Relaxed surfaces of ZnZr8N4 (I4/m)

Miller indices refer to the conventional cell with roughly a = 11.2 Å, c = 3.3 Å. A slab's termination, or an adsorbate's site, needn't be the most stable one. Unless it was free, the lattice is the bulk crystal's, which may come from another functional.

A (310) slab (12 N, 3 Zn and 24 Zr atoms), relaxed in PBEsol:
39
Lattice="3.2612 0 0 1.6306 17.7454 0 0 0 25.9059" pbc="T T F"
Zr 1.631 13.902 7.647
Zr 3.261 11.471 8.455
Zr 1.631 5.711 8.84
N 3.261 7.125 8.776
Zr 1.631 8.744 9.104
N 3.261 13.567 9.103
Zr 3.261 15.754 9.489
Zn 3.261 3.363 9.834
N 1.631 10.937 9.844
N 1.631 17.263 9.796
Zr 1.631 0.935 10.225
Zr 1.631 13.165 10.578
Zr 3.261 7.11 11.094
Zr 3.261 10.481 11.331
Zr 1.631 4.533 11.873
Zr 1.631 16.603 12.062
N 1.631 0.385 12.334
N 1.631 6.63 12.598
Zr 3.261 1.93 12.652
Zn 3.261 14.196 12.953
N 3.261 4.018 13.308
Zr 1.631 8.717 13.254
N 3.261 10.262 13.572
Zr 1.631 11.79 13.844
Zr 3.261 6.114 14.033
Zr 1.631 0.166 14.575
Zr 1.631 3.537 14.812
Zr 1.631 15.228 15.328
Zr 3.261 9.712 15.681
Zn 1.631 7.285 16.072
N 1.631 11.13 16.11
N 1.631 17.455 16.062
Zr 3.261 12.638 16.417
Zr 3.261 1.903 16.802
N 3.261 14.825 16.803
N 1.631 3.522 17.129
Zr 3.261 4.936 17.066
Zr 3.261 16.922 17.451
Zr 1.631 14.491 18.259

A (110) slab (16 N, 4 Zn and 32 Zr atoms), relaxed in PBEsol:
52
Lattice="3.2612 0 0 0 15.8719 0 0 0 30.8719" pbc="T T F"
Zn 0 15.577 7.847
Zr 1.631 2.13 7.995
Zr 0 10.073 8.077
N 0 3.428 8.567
N 1.631 11.377 8.555
Zr 1.631 4.716 9.526
Zr 0 12.728 9.454
Zr 0 7.56 10.173
Zr 1.631 15.463 10.164
Zr 0 2.284 10.618
Zr 1.631 10.259 10.627
N 1.631 6.383 11.088
N 0 14.306 11.152
N 0 9.077 11.746
N 1.631 1.129 11.765
Zr 0 5.278 12.209
Zr 1.631 13.183 12.202
Zr 0 0.029 12.826
Zr 1.631 7.967 12.811
Zr 1.631 2.782 13.206
Zr 0 10.699 13.205
N 0 4.072 14.111
N 1.631 12.004 14.122
Zr 1.631 5.302 15.008
Zr 0 13.23 15.013
Zn 0 7.944 15.424
Zn 1.631 15.864 15.448
Zr 0 2.634 15.864
Zr 1.631 10.578 15.859
N 0 11.804 16.75
N 1.631 3.864 16.761
Zr 0 5.154 17.666
Zr 1.631 13.109 17.667
Zr 1.631 7.907 18.046
Zr 0 15.841 18.06
Zr 1.631 2.658 18.663
Zr 0 10.625 18.67
N 0 6.807 19.107
N 1.631 14.73 19.126
N 1.631 9.502 19.72
N 0 1.553 19.784
Zr 0 13.549 20.245
Zr 1.631 5.652 20.254
Zr 1.631 0.376 20.699
Zr 0 8.345 20.707
Zr 0 3.22 21.346
Zr 1.631 11.08 21.418
N 1.631 4.508 22.305
N 0 12.43 22.317
Zr 1.631 13.735 22.795
Zr 0 5.806 22.877
Zn 1.631 8.231 23.025

A (100) slab (16 N, 4 Zn and 32 Zr atoms), relaxed in PBEsol:
52
Lattice="3.2612 0 0 0 22.4463 0 0 0 26.2231" pbc="T T F"
Zr 0 3.737 8.02
Zr 0 15.001 7.962
Zn 0 0.223 8.069
Zr 1.631 17.397 9.042
N 0 18.97 8.988
Zr 1.631 6.194 9.133
N 0 7.767 9.109
Zr 1.631 20.436 9.108
Zr 1.631 9.215 9.313
N 1.631 15.17 9.413
N 1.631 3.998 9.49
Zr 1.631 12.91 9.594
Zr 1.631 1.788 9.729
Zr 0 15.324 10.944
Zr 0 4.135 11.038
N 0 13.031 11.063
N 0 1.846 11.219
Zr 0 18.853 11.33
N 1.631 20.425 11.281
Zr 0 22.028 11.319
N 1.631 9.147 11.437
Zr 0 10.783 11.389
Zr 0 7.573 11.477
Zr 1.631 13.159 12.624
Zr 1.631 1.904 12.75
Zn 1.631 16.862 13.04
Zn 1.631 5.585 13.183
Zr 1.631 20.542 13.473
Zr 1.631 9.287 13.599
Zr 0 14.874 14.746
Zr 0 11.663 14.835
N 1.631 13.299 14.786
Zr 0 0.418 14.904
N 1.631 2.021 14.942
Zr 0 3.594 14.894
N 0 20.6 15.004
N 0 9.416 15.16
Zr 0 18.311 15.186
Zr 0 7.123 15.279
Zr 1.631 20.658 16.495
Zr 1.631 9.536 16.629
N 1.631 18.448 16.733
N 1.631 7.276 16.81
Zr 1.631 13.231 16.91
Zr 1.631 2.011 17.115
N 0 14.68 17.114
Zr 1.631 16.252 17.09
N 0 3.476 17.235
Zr 1.631 5.049 17.181
Zr 0 18.709 18.204
Zn 0 22.223 18.154
Zr 0 7.445 18.261

A (210) slab (20 N, 5 Zn and 40 Zr atoms), relaxed in PBEsol with the first 26 atoms held:
65
Lattice="3.2612 0 0 0 25.0957 0 0 0 28.6356" pbc="T T F"
N 1.631 22.544 12.017
Zr 0 2.12 12.368
Zr 0 10.092 12.519
Zr 0 18.262 12.673
N 1.631 3.556 13.021
Zr 1.631 24.552 13.009
Zn 1.631 7.529 13.063
N 1.631 11.501 13.105
Zr 1.631 15.601 13.117
Zr 0 21.891 13.453
Zr 0 4.965 13.607
Zr 0 12.938 13.758
N 1.631 17.609 14.109
N 0 15.016 14.526
Zr 1.631 19.687 14.878
Zr 1.631 2.563 15.029
Zr 1.631 10.733 15.183
Zr 0 17.023 15.519
N 0 21.123 15.531
Zn 0 0 15.573
N 0 3.973 15.614
Zr 0 8.073 15.626
Zr 1.631 14.363 15.963
Zr 1.631 22.532 16.116
Zr 1.631 5.409 16.267
N 0 10.08 16.619
Zr 0 8.177 7.746
Zr 0 25.001 7.705
N 1.631 1.325 7.898
Zr 1.631 5.651 8.203
Zn 1.631 22.677 8.427
Zr 0 2.819 8.495
N 1.631 7.635 9.143
N 0 4.918 9.494
Zr 1.631 9.754 9.834
Zr 1.631 0.786 10.153
Zr 1.631 17.442 10.226
N 0 11.181 10.43
N 0 18.866 10.445
Zr 0 7.016 10.541
Zr 0 23.203 10.67
Zr 1.631 4.236 10.878
Zn 0 14.999 10.899
Zr 1.631 20.402 11.021
Zr 1.631 12.481 11.141
N 0 0.083 11.609
N 1.631 7.442 17.022
Zr 0 12.245 17.54
Zr 0 20.139 17.492
Zn 1.631 17.617 17.737
Zr 0 3.282 17.752
Zr 1.631 9.394 17.952
Zr 1.631 0.502 18.091
N 1.631 13.753 18.185
N 1.631 21.437 18.205
Zr 0 15.173 18.415
Zr 0 6.727 18.477
Zr 0 22.858 18.808
N 1.631 2.598 19.137
N 0 24.976 19.492
Zr 1.631 4.69 20.148
Zr 0 1.866 20.427
N 0 6.198 20.738
Zr 1.631 7.591 20.845
Zr 1.631 24.438 20.892
